Relaxed surfaces of CuRh2 (P-3m1)

Miller indices refer to the conventional cell with roughly a = 2.6 Å, c = 12.8 Å. A slab's termination, or an adsorbate's site, needn't be the most stable one. Unless it was free, the lattice is the bulk crystal's, which may come from another functional.

A (0001) slab (2 Cu and 4 Rh atoms), relaxed in RPBE:
6
Lattice="2.7091 0 0 -1.3545 2.3461 0 0 0 25.3283" pbc="T T F"
Cu 0 1.564 7.201
Rh 0 0 9.346
Rh 1.355 0.782 11.551
Rh 0 1.564 13.777
Rh 0 0 15.982
Cu 1.355 0.782 18.127

A (0001) slab with CH3 added as an adsorbate (1 C, 8 Cu, 3 H and 16 Rh atoms), relaxed in RPBE with the first 16 atoms held:
28
Lattice="5.4182 0 0 -2.7091 4.6923 0 0 0 25.3283" pbc="T T F"
Cu 0 1.564 5.951
Cu 2.709 1.564 5.951
Cu -1.355 3.91 5.951
Cu 1.355 3.91 5.951
Rh 0 0 8.096
Rh 2.709 0 8.096
Rh -1.355 2.346 8.096
Rh 1.355 2.346 8.096
Rh 1.355 0.782 10.301
Rh 4.064 0.782 10.301
Rh 0 3.128 10.301
Rh 2.709 3.128 10.301
Rh 0 1.564 12.527
Rh 2.709 1.564 12.527
Rh -1.355 3.91 12.527
Rh 1.355 3.91 12.527
Rh -1.355 2.351 14.714
Rh -2.705 4.69 14.714
Rh -0.004 4.69 14.714
Rh 1.355 2.346 14.875
Cu 4.064 0.782 16.796
Cu 1.355 0.731 16.939
Cu -0.043 3.153 16.939
Cu 2.753 3.153 16.939
C -1.354 3.909 18.624
H 1.356 0.235 19.06
H -0.472 3.399 19.06
H 3.182 3.4 19.06

A (0001) slab with CH3 added as an adsorbate (1 C, 8 Cu, 3 H and 16 Rh atoms), relaxed in RPBE with the first 16 atoms held:
28
Lattice="5.4182 0 0 -2.7091 4.6923 0 0 0 25.3283" pbc="T T F"
Cu 0 1.564 5.951
Cu 2.709 1.564 5.951
Cu -1.355 3.91 5.951
Cu 1.355 3.91 5.951
Rh 0 0 8.096
Rh 2.709 0 8.096
Rh -1.355 2.346 8.096
Rh 1.355 2.346 8.096
Rh 1.355 0.782 10.301
Rh 4.064 0.782 10.301
Rh 0 3.128 10.301
Rh 2.709 3.128 10.301
Rh 0 1.564 12.527
Rh 2.709 1.564 12.527
Rh -1.355 3.91 12.527
Rh 1.355 3.91 12.527
Rh 0 0 14.686
Rh 2.709 0.012 14.764
Rh 1.365 2.34 14.764
Rh 4.053 2.34 14.764
Cu 0 3.128 16.836
Cu 1.299 0.75 16.916
Cu 4.119 0.75 16.916
Cu 2.709 3.192 16.916
C 0 0 18.632
H 0.884 0.51 19.061
H 4.535 0.51 19.061
H 2.709 3.672 19.061

A (0001) slab with CH3 added as an adsorbate (1 C, 8 Cu, 3 H and 16 Rh atoms), relaxed in RPBE with the first 16 atoms held:
28
Lattice="5.4182 0 0 -2.7091 4.6923 0 0 0 25.3283" pbc="T T F"
Cu 0 1.564 5.951
Cu 2.709 1.564 5.951
Cu -1.355 3.91 5.951
Cu 1.355 3.91 5.951
Rh 0 0 8.096
Rh 2.709 0 8.096
Rh -1.355 2.346 8.096
Rh 1.355 2.346 8.096
Rh 1.355 0.782 10.301
Rh 4.064 0.782 10.301
Rh 0 3.128 10.301
Rh 2.709 3.128 10.301
Rh 0 1.564 12.527
Rh 2.709 1.564 12.527
Rh -1.355 3.91 12.527
Rh 1.355 3.91 12.527
Rh 0.01 0.005 14.743
Rh 2.7 0.006 14.743
Rh -1.355 2.346 14.732
Rh 1.354 2.335 14.743
Cu 4.066 0.779 16.849
Cu 0.001 3.132 16.849
Cu 2.705 3.127 16.849
Cu 1.355 0.782 17.06
C 1.355 0.782 19.07
H 0.321 0.796 19.441
H 1.883 1.67 19.441
H -0.85 4.573 19.441
